Relaxed structures from a DFT study of the midpoint of the slip by 1/6[11-2] on (111) in a random fcc Ir0.5Rh0.5 alloy

They can include metastable forms and reference structures, such as a clean host or a free molecule. Learned potentials proposed many of the starting structures, and made any amorphous part.

The alloy (36 Ir and 36 Rh atoms), relaxed in r2SCAN with the slip held at 50% of its length:
72
Lattice="8.1096 -4.6821 0 0 9.3642 0 0.6758 0.3902 13.3059" pbc="T T T"
Rh 5.408 -1.556 1.122
Ir 8.124 -1.558 1.119
Rh 1.356 0.78 1.126
Ir 4.061 0.777 1.123
Ir 6.758 0.786 1.107
Ir 2.704 3.11 1.122
Ir 5.404 3.121 1.117
Rh 8.108 3.125 1.124
Ir 1.342 5.454 1.124
Rh 4.051 5.458 1.122
Rh 6.757 5.467 1.124
Rh 2.697 7.801 1.126
Rh 8.101 -3.121 3.321
Ir 4.049 -0.788 3.327
Rh 6.758 -0.786 3.325
Rh 2.698 1.556 3.324
Rh 5.407 1.562 3.323
Rh 8.116 1.569 3.321
Ir 1.353 3.901 3.318
Ir 4.053 3.903 3.325
Rh 6.761 3.907 3.328
Ir 2.702 6.241 3.325
Ir 5.401 6.24 3.329
Ir 1.352 8.59 3.334
Rh 6.756 -2.34 5.533
Ir 2.71 0.008 5.528
Ir 5.402 0.009 5.532
Rh 8.112 -0.004 5.532
Rh 1.349 2.344 5.541
Ir 4.058 2.34 5.527
Ir 6.75 2.336 5.539
Ir 2.705 4.679 5.528
Rh 5.403 4.676 5.528
Rh 8.112 4.667 5.53
Rh 1.35 7.029 5.538
Ir 4.065 7.029 5.535
Ir 5.419 -1.56 7.735
Ir 8.114 -1.556 7.741
Rh 1.34 0.779 7.732
Rh 4.057 0.774 7.731
Rh 6.764 0.774 7.722
Rh 2.701 3.122 7.733
Rh 5.414 3.12 7.74
Ir 8.103 3.121 7.742
Ir 1.346 5.452 7.737
Ir 4.051 5.47 7.74
Rh 6.758 5.473 7.738
Ir 2.697 7.812 7.745
Rh 8.116 -3.121 9.918
Ir 4.052 -0.786 9.93
Rh 6.757 -0.784 9.927
Rh 5.407 1.565 9.94
Rh 8.111 1.575 9.946
Rh 1.357 3.901 9.95
Ir 4.056 3.898 9.906
Ir 6.758 3.901 9.937
Ir 2.701 6.237 9.909
Ir 5.4 6.232 9.947
Ir 1.357 8.594 9.914
Rh 2.711 1.559 9.956
Rh 7.43 -1.955 12.231
Ir 4.751 -1.946 12.221
Rh 0.688 0.388 12.223
Rh 3.381 0.383 12.232
Ir 6.082 0.394 12.247
Ir 2.015 2.732 12.242
Rh 4.721 2.732 12.228
Ir 7.429 2.742 12.233
Ir 0.664 5.064 12.25
Rh 3.368 5.071 12.222
Ir 6.1 5.085 12.244
Rh 2.022 7.407 12.215

The alloy (36 Ir and 36 Rh atoms), relaxed in r2SCAN with the slip held at 50% of its length:
72
Lattice="8.1095 -4.682 0 0 9.3641 0 -0.6758 0.3902 13.305" pbc="T T T"
Rh 6.089 -3.509 1.266
Ir 2.02 -1.166 1.268
Ir 4.739 -1.163 1.29
Rh 7.438 -1.161 1.266
Rh 0.677 1.166 1.258
Ir 3.377 1.156 1.271
Ir 6.076 1.181 1.277
Ir 2.032 3.505 1.267
Rh 4.738 3.493 1.276
Ir 7.417 3.519 1.272
Rh 3.382 5.841 1.267
Rh 0.674 5.868 1.258
Rh 7.42 -2.724 3.471
Ir 3.386 -0.398 3.459
Ir 6.084 -0.387 3.469
Rh 7.44 1.947 3.463
Rh 2.027 1.959 3.468
Rh 4.727 1.958 3.463
Ir 0.68 4.284 3.454
Ir 3.378 4.301 3.47
Rh 6.077 4.304 3.453
Ir 2.033 6.626 3.47
Ir 4.726 6.627 3.459
Rh 0.679 8.959 3.464
Rh 3.373 -1.941 5.67
Rh 6.079 -1.949 5.664
Ir 2.029 0.393 5.664
Ir 4.731 0.402 5.663
Ir 7.429 0.386 5.661
Ir 0.677 2.73 5.677
Ir 3.385 2.737 5.669
Rh 6.09 2.73 5.679
Rh 2.022 5.06 5.662
Rh 4.733 5.066 5.658
Rh 7.44 5.068 5.673
Ir 0.671 7.413 5.669
Rh 6.086 -3.509 7.885
Ir 2.019 -1.165 7.872
Ir 4.731 -1.166 7.876
Ir 7.444 -1.169 7.869
Ir 0.664 1.171 7.873
Rh 3.376 1.157 7.873
Rh 6.082 1.171 7.872
Ir 2.036 3.51 7.879
Rh 4.731 3.508 7.873
Ir 7.427 3.513 7.868
Rh 0.677 5.862 7.873
Rh 3.385 5.854 7.889
Ir 4.73 -2.726 10.076
Ir 7.421 -2.723 10.092
Ir 3.385 -0.393 10.086
Rh 6.081 -0.394 10.069
Rh 2.03 1.951 10.074
Rh 4.732 1.954 10.084
Rh 7.434 1.952 10.074
Ir 0.686 4.289 10.073
Ir 3.38 4.301 10.08
Rh 6.073 4.29 10.076
Ir 2.032 6.632 10.094
Rh 0.671 8.966 10.073
Ir 6.082 -1.962 12.261
Rh 3.383 -1.948 12.272
Ir 2.019 0.397 12.276
Rh 4.735 0.388 12.291
Rh 7.426 0.392 12.268
Ir 0.67 2.731 12.263
Rh 3.378 2.729 12.274
Rh 6.096 2.733 12.286
Ir 2.02 5.057 12.276
Rh 4.727 5.073 12.28
Ir 7.435 5.067 12.276
Ir 0.682 7.419 12.259

The alloy (36 Ir and 36 Rh atoms), relaxed in r2SCAN with the slip held at 50% of its length:
72
Lattice="8.1095 -4.682 0 0 9.3641 0 0 -0.7803 13.304" pbc="T T T"
Ir 4.064 0.778 1.13
Ir 6.751 0.799 1.146
Rh 6.748 -3.917 1.163
Ir 2.707 -1.545 1.157
Ir 5.413 -1.539 1.159
Rh 1.354 0.772 1.162
Rh 0 3.129 1.181
Ir 2.707 3.116 1.168
Rh 5.4 3.093 1.18
Ir 8.107 3.116 1.16
Rh 1.356 5.469 1.165
Rh 4.054 5.458 1.167
Rh 5.406 0.792 3.443
Rh 1.359 7.803 3.447
Rh 8.097 -3.891 3.459
Ir 4.062 -1.591 3.459
Ir 6.746 -1.576 3.474
Rh 2.713 0.791 3.461
Ir 1.355 3.123 3.46
Ir 4.053 3.138 3.473
Rh 6.754 3.139 3.452
Ir 5.402 5.448 3.479
Rh 0 5.462 3.454
Ir 2.712 5.454 3.482
Ir 2.704 -0.773 5.648
Ir 5.405 -0.766 5.65
Ir 8.105 -0.782 5.647
Rh 5.409 3.892 5.648
Rh 6.756 -3.119 5.655
Ir 1.353 1.557 5.66
Ir 4.064 1.564 5.653
Rh 6.767 1.553 5.668
Rh 2.695 3.889 5.653
Ir 1.344 6.247 5.657
Rh 4.049 6.258 5.668
Rh 0.009 8.571 5.663
Ir 5.407 -2.338 7.866
Ir 1.344 0 7.857
Rh 4.052 -0.011 7.855
Rh 6.756 -0.003 7.855
Ir 0.012 2.342 7.853
Ir 2.713 2.34 7.86
Rh 5.406 2.341 7.857
Ir 8.102 2.341 7.856
Rh 1.348 4.691 7.866
Rh 4.062 4.685 7.871
Rh 6.765 4.685 7.868
Ir 2.692 7.028 7.856
Ir 8.103 -3.896 10.074
Ir 4.058 -1.563 10.064
Rh 6.755 -1.566 10.061
Rh 2.703 0.781 10.068
Rh 5.406 0.786 10.069
Ir 1.361 3.118 10.064
Ir 4.055 3.13 10.065
Rh 6.751 3.123 10.069
Rh 0 5.466 10.063
Ir 2.708 5.459 10.077
Ir 5.408 5.465 10.068
Rh 1.348 7.796 10.064
Ir 6.756 -3.141 12.277
Ir 2.702 -0.779 12.273
Rh 5.412 -0.779 12.274
Ir 1.338 1.562 12.263
Rh 4.049 1.57 12.269
Rh 6.775 1.566 12.27
Rh 0 3.902 12.27
Ir 2.692 3.884 12.278
Rh 5.404 3.902 12.265
Ir 1.36 6.243 12.276
Rh 4.054 6.244 12.262
Ir 0.001 8.583 12.286

The alloy (36 Ir and 36 Rh atoms), relaxed in r2SCAN with the slip held at 50% of its length:
72
Lattice="8.1095 -4.682 0 0 9.3641 0 0.6758 0.3902 13.3043" pbc="T T T"
Rh 6.758 5.454 1.147
Ir 5.424 -1.553 1.171
Rh 8.115 -1.554 1.167
Rh 1.347 0.779 1.153
Ir 4.05 0.773 1.151
Ir 6.75 0.792 1.161
Ir 2.71 3.124 1.169
Rh 5.401 3.101 1.163
Ir 8.104 3.117 1.157
Rh 1.351 5.473 1.154
Rh 4.056 5.456 1.162
Ir 2.703 7.813 1.164
Ir 4.05 -0.79 3.344
Ir 6.757 -0.783 3.349
Rh 8.114 1.551 3.349
Rh 6.756 3.914 3.348
Ir 2.708 6.238 3.35
Ir 5.404 6.242 3.344
Rh 8.095 -3.113 3.361
Rh 2.696 1.569 3.36
Rh 5.41 1.559 3.358
Ir 1.354 3.893 3.365
Ir 4.069 3.924 3.352
Rh 1.353 8.57 3.357
Ir 3.393 0.394 5.65
Ir 4.738 2.739 5.648
Rh 3.378 5.058 5.648
Rh 6.085 5.072 5.64
Rh 4.722 -1.942 5.657
Rh 7.425 -1.945 5.655
Rh 0.677 0.378 5.651
Ir 6.092 0.406 5.658
Ir 2.021 2.728 5.67
Rh 7.428 2.72 5.651
Ir 0.682 5.077 5.666
Ir 2.017 7.407 5.659
Ir 3.365 -1.168 7.837
Ir 2.018 1.167 7.846
Rh 4.727 1.157 7.849
Rh 7.43 1.171 7.842
Ir 0.686 3.514 7.849
Ir 3.386 3.508 7.847
Rh 6.082 3.513 7.842
Ir 0.664 8.194 7.843
Rh 7.444 -3.504 7.855
Ir 6.081 -1.169 7.853
Rh 2.03 5.862 7.855
Rh 4.746 5.856 7.861
Rh 7.428 -0.396 10.048
Ir 4.733 4.303 10.049
Ir 6.081 -2.729 10.053
Rh 2.025 -0.399 10.052
Ir 4.734 -0.393 10.051
Ir 0.67 1.955 10.055
Rh 3.384 1.954 10.054
Rh 6.084 1.958 10.057
Ir 2.037 4.286 10.05
Rh 7.428 4.295 10.053
Rh 0.672 6.634 10.051
Ir 3.381 6.631 10.057
Ir 7.433 -1.966 12.259
Rh 4.731 -1.946 12.253
Ir 0.679 0.387 12.266
Ir 3.379 0.392 12.262
Rh 6.083 0.395 12.268
Ir 2.017 2.732 12.254
Rh 4.723 2.737 12.26
Rh 7.45 2.731 12.262
Rh 0.673 5.071 12.263
Ir 3.369 5.058 12.256
Rh 6.082 5.067 12.257
Ir 2.034 7.417 12.264

The alloy (36 Ir and 36 Rh atoms), relaxed in r2SCAN with the slip held at 50% of its length:
72
Lattice="8.1095 -4.682 0 0 9.3641 0 -0.6758 0.3902 13.3047" pbc="T T T"
Ir 2.705 -1.556 1.146
Rh 1.35 0.781 1.141
Ir 4.054 0.77 1.144
Rh 0.003 3.133 1.149
Ir 2.707 3.123 1.148
Rh 1.354 5.474 1.142
Rh 6.76 5.456 1.143
Ir -0.006 7.8 1.139
Ir 5.416 -1.558 1.154
Ir 6.748 0.789 1.155
Rh 5.404 3.108 1.153
Rh 4.055 5.454 1.157
Rh 6.757 3.908 3.343
Rh 0.005 6.243 3.346
Ir 5.409 6.237 3.348
Rh 1.351 8.567 3.344
Ir 4.058 -0.788 3.356
Ir 6.753 -0.775 3.354
Rh -0.011 1.564 3.352
Rh 2.698 1.568 3.351
Rh 5.406 1.566 3.355
Ir 1.353 3.898 3.359
Ir 4.054 3.913 3.354
Ir 2.714 6.237 3.36
Rh 6.763 -2.338 5.54
Ir 2.699 0.007 5.532
Ir 5.404 0.012 5.543
Ir 1.365 2.332 5.549
Ir 4.064 2.34 5.527
Ir -0.009 4.682 5.538
Rh 5.405 4.671 5.543
Ir 1.353 7.022 5.528
Rh 4.058 -2.33 5.556
Rh 0 0.002 5.56
Rh 6.759 2.344 5.572
Rh 2.687 4.666 5.56
Rh 6.095 -3.508 7.847
Ir 2.016 -1.163 7.829
Rh 3.373 1.153 7.844
Rh 6.083 1.175 7.846
Rh 4.733 3.499 7.835
Rh 0.675 5.865 7.83
Ir 4.742 -1.167 7.856
Ir 7.43 -1.156 7.852
Ir 0.667 1.17 7.853
Ir 2.026 3.501 7.865
Ir 7.425 3.518 7.855
Rh 3.393 5.849 7.855
Ir 4.727 -2.73 10.048
Ir 7.427 -2.729 10.04
Ir 3.386 -0.395 10.032
Rh 6.077 -0.394 10.039
Rh 4.726 1.961 10.048
Rh 7.433 1.953 10.047
Ir 0.688 4.288 10.033
Ir 3.375 4.301 10.036
Rh 6.073 4.295 10.03
Ir 2.032 6.629 10.049
Rh 0.68 8.967 10.036
Rh 2.031 1.953 10.052
Ir 6.083 -1.967 12.247
Rh 3.378 -1.949 12.24
Rh 4.731 0.392 12.25
Rh 7.432 0.39 12.245
Ir 0.664 2.731 12.238
Rh 3.376 2.736 12.246
Ir 2.016 5.061 12.245
Rh 4.733 5.066 12.237
Ir 0.68 7.42 12.243
Ir 7.436 -4.293 12.251
Ir 2.03 0.392 12.252
Rh 6.095 2.733 12.252

The alloy (36 Ir and 36 Rh atoms), relaxed in r2SCAN with the slip held at 50% of its length:
72
Lattice="8.1095 -4.682 0 0 9.3641 0 0 -0.7803 13.3057" pbc="T T T"
Rh 6.761 -3.91 1.128
Ir 2.702 -1.552 1.135
Ir 5.417 -1.56 1.135
Rh 1.353 0.778 1.124
Ir 4.055 0.772 1.128
Ir 6.748 0.788 1.14
Rh 0.005 3.132 1.135
Ir 2.706 3.122 1.135
Rh 5.402 3.109 1.138
Ir 8.103 3.12 1.125
Rh 1.353 5.478 1.131
Rh 4.056 5.453 1.135
Ir 5.406 -3.125 3.333
Rh 8.101 -3.115 3.343
Rh 1.351 -0.796 3.338
Ir 4.058 -0.785 3.34
Ir 6.755 -0.776 3.34
Rh 2.704 1.566 3.343
Rh 5.404 1.563 3.344
Ir 1.357 3.897 3.342
Ir 4.055 3.911 3.345
Rh 6.753 3.912 3.329
Rh 0.003 6.238 3.342
Ir 2.71 6.237 3.339
Rh 4.051 -2.328 5.538
Rh 6.751 -2.338 5.541
Rh 0.001 -0.005 5.541
Ir 2.701 0.003 5.548
Ir 5.41 0.013 5.546
Ir 8.108 -0.009 5.546
Ir 4.06 2.348 5.538
Rh 2.701 4.672 5.544
Rh 5.407 4.682 5.529
Ir 1.351 7.013 5.548
Ir 1.351 2.335 5.554
Rh 6.766 2.344 5.552
Ir 2.699 -1.554 7.725
Ir 5.411 -1.552 7.732
Ir 1.339 0.775 7.734
Rh 4.051 0.772 7.734
Ir 0.005 3.125 7.731
Ir 2.705 3.12 7.741
Rh 5.402 3.116 7.729
Rh 1.355 5.47 7.75
Ir 0 7.809 7.72
Rh 6.758 -3.91 7.761
Rh 6.763 0.783 7.752
Rh 4.06 5.465 7.753
Ir 4.056 -1.572 10.019
Rh 6.748 -1.555 10.017
Rh 2.702 0.79 10.042
Rh 5.403 0.796 10.046
Ir 1.359 3.121 10.037
Ir 4.058 3.129 10.036
Rh 6.752 3.121 10.017
Rh 1.355 7.796 10.026
Ir 8.101 -3.905 10.054
Rh 0.004 5.459 10.058
Ir 2.711 5.457 10.063
Ir 5.408 5.461 10.059
Ir 6.758 -3.132 12.243
Ir 2.707 -0.775 12.238
Rh 5.407 -0.78 12.239
Rh 8.105 -0.785 12.241
Ir 1.343 1.561 12.226
Rh 4.051 1.563 12.234
Rh 6.772 1.556 12.245
Ir 2.691 3.89 12.231
Rh 5.41 3.895 12.223
Rh 4.052 6.249 12.23
Ir 1.354 6.253 12.235
Ir 0.003 8.58 12.228

The alloy (36 Ir and 36 Rh atoms), relaxed in r2SCAN with the slip held at 50% of its length:
72
Lattice="8.1095 -4.682 0 0 9.3641 0 0.6758 0.3902 13.3043" pbc="T T T"
Ir 5.415 -1.559 1.12
Rh 8.114 -1.547 1.127
Rh 1.357 0.776 1.12
Ir 4.056 0.77 1.112
Ir 6.748 0.789 1.124
Ir 2.702 3.118 1.116
Rh 5.405 3.112 1.127
Ir 8.097 3.118 1.111
Rh 1.355 5.481 1.13
Rh 4.057 5.454 1.121
Rh 6.762 5.454 1.128
Ir 2.701 7.81 1.122
Rh 8.101 -3.115 3.33
Ir 4.057 -0.785 3.323
Ir 6.751 -0.777 3.33
Rh 2.706 1.568 3.329
Rh 5.405 1.566 3.321
Rh 8.111 1.558 3.321
Ir 1.355 3.896 3.326
Ir 4.054 3.909 3.324
Rh 6.756 3.909 3.324
Ir 2.712 6.239 3.33
Ir 5.405 6.238 3.316
Rh 1.354 8.567 3.331
Rh 6.756 -2.339 5.533
Ir 2.7 0.002 5.536
Ir 5.408 0.012 5.528
Ir 8.105 -0.008 5.526
Ir 1.353 2.34 5.543
Ir 4.06 2.349 5.529
Rh 6.767 2.338 5.544
Rh 2.701 4.672 5.527
Rh 5.408 4.678 5.523
Rh 8.114 4.674 5.534
Ir 1.346 7.02 5.537
Rh 4.049 7.036 5.53
Ir 5.411 -1.552 7.733
Ir 8.124 -1.558 7.741
Ir 1.341 0.781 7.733
Rh 4.046 0.767 7.728
Rh 6.754 0.778 7.735
Ir 2.715 3.119 7.742
Rh 5.404 3.114 7.729
Ir 8.108 3.123 7.736
Rh 1.344 5.472 7.736
Rh 4.06 5.467 7.738
Rh 6.764 5.463 7.742
Ir 2.697 7.808 7.747
Ir 8.079 -3.131 9.942
Ir 4.072 -0.781 9.926
Rh 6.769 -0.791 9.941
Rh 2.712 1.579 9.94
Rh 5.412 1.566 9.933
Rh 8.108 1.56 9.927
Ir 1.359 3.896 9.919
Ir 4.064 3.926 9.916
Rh 6.744 3.902 9.925
Ir 2.696 6.236 9.949
Ir 5.399 6.241 9.904
Rh 1.353 8.58 9.94
Rh 4.725 -1.954 12.214
Ir 0.681 0.397 12.242
Ir 3.381 0.391 12.227
Rh 6.086 0.393 12.234
Ir 2.013 2.725 12.238
Rh 4.721 2.742 12.211
Rh 7.437 2.732 12.225
Rh 0.672 5.065 12.231
Ir 3.381 5.06 12.246
Rh 6.083 5.076 12.225
Ir 2.028 7.41 12.237
Ir 7.446 -1.959 12.256
